Relaxed structures: Cmcm HfGe2(021) on P63/mmc Cr2AlC(0001)

2 cells of HfGe2(021) on 9 of Cr2AlC(0001), with [100] along [5-4-10]; the film is strained by +0.9% and −2.4% in the plane and +0.8% along its normal. The learned potential PET-MAD placed the film on the substrate, for up to three pairs of terminations. DFT then relaxed up to 6 Å on each side of the interface, with the rest of the substrate held and the rest of the film rigid, and the same atoms of each slab alone.

The interface (18 Al, 18 C, 36 Cr, 32 Ge and 16 Hf atoms), relaxed in r2SCAN+rVV10:
120
Lattice="-1.4121 7.3376 0 -8.4727 0 0 0 0 38.4" pbc="T T F"
Al -8.477 1.637 6.784
Al -5.653 1.637 6.784
Al -2.829 1.637 6.784
Al -7.065 4.082 6.784
Al -4.241 4.082 6.784
Al -1.417 4.082 6.784
Al -8.477 6.528 6.784
Al -5.653 6.528 6.784
Al -2.829 6.528 6.784
Cr -7.061 0.818 8.959
Cr -4.237 0.818 8.959
Cr -1.412 0.818 8.959
Cr -8.473 3.264 8.959
Cr -5.649 3.264 8.959
Cr -2.824 3.264 8.959
Cr -7.061 5.71 8.959
Cr -4.237 5.71 8.959
Cr -1.412 5.71 8.959
C -5.649 0.004 10.017
C -2.824 0.004 10.017
C 0 0.004 10.017
C -7.061 2.45 10.017
C -4.236 2.45 10.017
C -1.412 2.45 10.017
C -8.473 4.895 10.017
C -5.649 4.895 10.017
C -2.824 4.895 10.017
Cr -8.472 1.633 11.098
Cr -5.647 1.633 11.098
Cr -2.823 1.633 11.098
Cr -7.06 4.079 11.098
Cr -4.235 4.079 11.098
Cr -1.411 4.079 11.098
Cr -8.472 6.525 11.098
Cr -5.647 6.525 11.098
Cr -2.823 6.525 11.098
Al -7.073 0.816 13.179
Al -4.242 0.823 13.183
Al -1.424 0.83 13.176
Al -8.481 3.264 13.17
Al -5.665 3.258 13.171
Al -2.834 3.256 13.175
Al -7.063 5.727 13.178
Al -4.248 5.722 13.175
Al -1.416 5.708 13.183
Cr -7.08 4.104 15.244
Cr -4.251 4.078 15.227
Cr -8.487 1.639 15.262
Cr -5.649 1.61 15.268
Cr -2.823 1.621 15.294
Cr -1.422 4.037 15.258
Cr -8.462 6.533 15.271
Cr -5.654 6.548 15.275
Cr -2.824 6.554 15.255
C -8.467 0.004 16.349
C -7.08 2.442 16.317
C -4.244 2.446 16.304
C -8.49 4.894 16.303
C -5.66 4.912 16.308
C -2.828 4.856 16.276
C -2.804 0.014 16.375
C -1.424 2.454 16.398
C -7.051 7.327 16.38
Cr -5.689 3.289 17.293
Cr -4.198 5.691 17.312
Cr -1.455 5.662 17.308
Cr -7.076 0.812 17.373
Cr -1.362 0.867 17.434
Cr -8.438 3.293 17.392
Cr -2.907 3.256 17.419
Cr -4.234 0.798 17.48
Cr -7.087 5.698 17.459
Ge -4.548 2.597 19.19
Ge -5.397 6.259 19.191
Ge -8.25 1.662 19.317
Ge -8.834 5.434 19.376
Hf -2.397 1.21 20.119
Hf -3.085 4.873 20.053
Hf -6.674 4.005 20.312
Hf -5.936 0.365 20.366
Ge -0.846 3.429 21.025
Ge -1.549 7.081 21.076
Ge -4.134 2.733 21.578
Ge -4.809 6.384 21.552
Ge -6.509 2.143 22.347
Ge -7.205 5.805 22.343
Ge -1.302 1.412 22.785
Ge -2.005 5.095 22.763
Hf -4.005 0.832 23.516
Hf -4.71 4.506 23.516
Hf -7.545 0.002 23.749
Hf -8.268 3.67 23.732
Ge -2.47 3.078 24.465
Ge -3.176 6.747 24.465
Ge -5.772 2.358 24.859
Ge -6.478 6.027 24.859
Ge -8.099 1.783 25.755
Ge -8.805 5.452 25.755
Ge -2.929 1.065 26.146
Ge -3.635 4.734 26.146
Hf -5.611 0.471 26.824
Hf -6.317 4.14 26.824
Hf -1.415 3.31 27.082
Hf -2.12 6.979 27.082
Ge -4.109 2.721 27.82
Ge -4.815 6.39 27.82
Ge -7.279 2.014 28.275
Ge -7.985 5.683 28.275
Ge -1.156 1.447 29.089
Ge -1.862 5.116 29.089
Ge -4.642 0.71 29.691
Ge -5.348 4.379 29.691
Hf -7.352 0.06 30.222
Hf -8.058 3.729 30.222
Hf -3.031 2.953 30.388
Hf -3.737 6.622 30.388
Ge -5.693 2.421 31.334
Ge -6.399 6.09 31.334
Ge -0.938 1.493 31.579
Ge -1.644 5.162 31.579

The strained slab of Cmcm HfGe2(021) alone (32 Ge and 16 Hf atoms), relaxed in r2SCAN+rVV10:
48
Lattice="-1.4121 7.3376 0 -8.4727 0 0 0 0 25.6" pbc="T T F"
Ge -4.538 2.646 6.576
Ge -5.245 6.314 6.576
Ge -8.279 1.734 6.776
Ge -8.985 5.402 6.776
Hf -2.449 1.17 7.681
Hf -3.155 4.838 7.681
Hf -5.89 0.403 7.889
Hf -6.596 4.071 7.888
Ge -0.849 3.423 8.425
Ge -1.555 7.092 8.425
Ge -4.305 2.681 9.026
Ge -5.011 6.35 9.026
Ge -6.643 2.134 9.821
Ge -7.349 5.802 9.821
Ge -1.368 1.43 10.276
Ge -2.074 5.099 10.276
Hf -4.06 0.826 11.013
Hf -4.766 4.495 11.013
Hf -7.633 0.001 11.267
Hf -8.339 3.67 11.267
Ge -2.533 3.078 11.962
Ge -3.24 6.746 11.962
Ge -5.836 2.358 12.355
Ge -6.542 6.026 12.355
Ge -8.162 1.783 13.251
Ge -8.868 5.452 13.251
Ge -2.993 1.065 13.642
Ge -3.699 4.734 13.642
Hf -5.675 0.471 14.32
Hf -6.381 4.139 14.32
Hf -1.478 3.31 14.578
Hf -2.184 6.979 14.578
Ge -4.173 2.721 15.316
Ge -4.879 6.39 15.316
Ge -7.342 2.014 15.771
Ge -8.048 5.683 15.771
Ge -1.22 1.447 16.585
Ge -1.926 5.116 16.585
Ge -4.706 0.71 17.187
Ge -5.412 4.378 17.187
Hf -7.416 0.06 17.718
Hf -8.122 3.729 17.718
Hf -3.094 2.952 17.884
Hf -3.8 6.621 17.884
Ge -5.757 2.421 18.83
Ge -6.463 6.089 18.83
Ge -1.002 1.493 19.075
Ge -1.708 5.162 19.075

The interface (18 Al, 18 C, 36 Cr, 32 Ge and 16 Hf atoms), relaxed in r2SCAN+rVV10:
120
Lattice="-1.4121 7.3376 0 -8.4727 0 0 0 0 38.4" pbc="T T F"
Cr -8.47 1.631 6.826
Cr -5.646 1.631 6.826
Cr -2.822 1.631 6.826
Cr -7.058 4.077 6.826
Cr -4.234 4.077 6.826
Cr -1.41 4.077 6.826
Cr -8.47 6.523 6.826
Cr -5.646 6.523 6.826
Cr -2.822 6.523 6.826
C -8.471 0.001 7.836
C -5.647 0.001 7.836
C -2.823 0.001 7.836
C -7.059 2.447 7.836
C -4.235 2.447 7.836
C -1.411 2.447 7.836
C -8.471 4.893 7.836
C -5.647 4.893 7.836
C -2.823 4.893 7.836
Cr -7.057 0.817 8.931
Cr -4.232 0.817 8.931
Cr -1.408 0.817 8.931
Cr -8.469 3.262 8.931
Cr -5.645 3.262 8.931
Cr -2.82 3.262 8.931
Cr -7.057 5.708 8.931
Cr -4.232 5.708 8.931
Cr -1.408 5.708 8.931
Al -8.473 1.631 11.03
Al -5.648 1.631 11.03
Al -2.824 1.631 11.03
Al -7.061 4.076 11.03
Al -4.236 4.076 11.03
Al -1.412 4.076 11.03
Al -8.473 6.522 11.03
Al -5.649 6.522 11.03
Al -2.824 6.522 11.03
Cr -7.071 0.826 13.101
Cr -4.234 0.828 13.093
Cr -1.41 0.825 13.108
Cr -8.479 3.266 13.115
Cr -5.647 3.266 13.104
Cr -2.82 3.272 13.117
Cr -7.067 5.717 13.088
Cr -4.228 5.707 13.105
Cr -1.416 5.707 13.109
C -5.646 0.014 14.151
C -2.819 0.007 14.163
C -0.006 0.013 14.172
C -7.066 2.456 14.18
C -4.24 2.459 14.179
C -1.404 2.455 14.191
C -8.473 4.899 14.174
C -5.646 4.894 14.163
C -2.82 4.894 14.197
Cr -5.661 1.636 15.233
Cr -2.823 1.641 15.231
Cr -7.056 4.098 15.227
Cr -8.473 6.542 15.216
Cr -5.648 6.53 15.207
Cr -8.47 1.633 15.275
Cr -4.237 4.088 15.26
Cr -1.399 4.078 15.284
Cr -2.815 6.529 15.251
Al -4.153 0.773 17.125
Al -7.105 5.738 17.166
Al -1.353 5.736 17.232
Al -1.471 0.818 17.272
Al -7.042 0.878 17.349
Al -5.715 3.315 17.319
Al -2.847 3.304 17.284
Al -4.235 5.734 17.288
Al -8.448 3.221 17.376
Ge -5.21 1.463 19.186
Ge -5.904 5.208 19.215
Ge -1.706 2.282 19.39
Ge -2.432 5.916 19.447
Hf -7.408 2.883 20.164
Hf -8.155 6.544 20.151
Hf -3.187 0.027 20.404
Hf -3.926 3.657 20.386
Ge -0.51 0.641 21.037
Ge -1.226 4.279 21.047
Ge -5.777 1.296 21.611
Ge -6.498 4.981 21.614
Ge -3.353 1.903 22.381
Ge -4.059 5.566 22.369
Ge -8.532 2.615 22.78
Ge -9.244 6.291 22.77
Hf -5.833 3.212 23.53
Hf -6.539 6.877 23.536
Hf -1.579 0.373 23.74
Hf -2.282 4.037 23.742
Ge -7.362 0.961 24.473
Ge -8.068 4.63 24.473
Ge -4.06 1.681 24.866
Ge -4.766 5.35 24.866
Ge -1.733 2.256 25.763
Ge -2.439 5.925 25.763
Ge -6.903 2.974 26.154
Ge -7.609 6.643 26.154
Hf -4.221 3.568 26.832
Hf -4.927 7.237 26.832
Hf -8.418 0.729 27.09
Hf -9.124 4.398 27.09
Ge -5.723 1.318 27.828
Ge -6.429 4.987 27.828
Ge -2.554 2.025 28.283
Ge -3.259 5.694 28.283
Ge -8.676 2.592 29.096
Ge -9.382 6.261 29.096
Ge -5.19 3.329 29.699
Ge -5.896 6.998 29.699
Hf -1.774 0.31 30.23
Hf -2.48 3.979 30.23
Hf -6.801 1.087 30.396
Hf -7.507 4.755 30.396
Ge -4.139 1.619 31.341
Ge -4.845 5.287 31.341
Ge -8.894 2.546 31.587
Ge -9.6 6.215 31.587
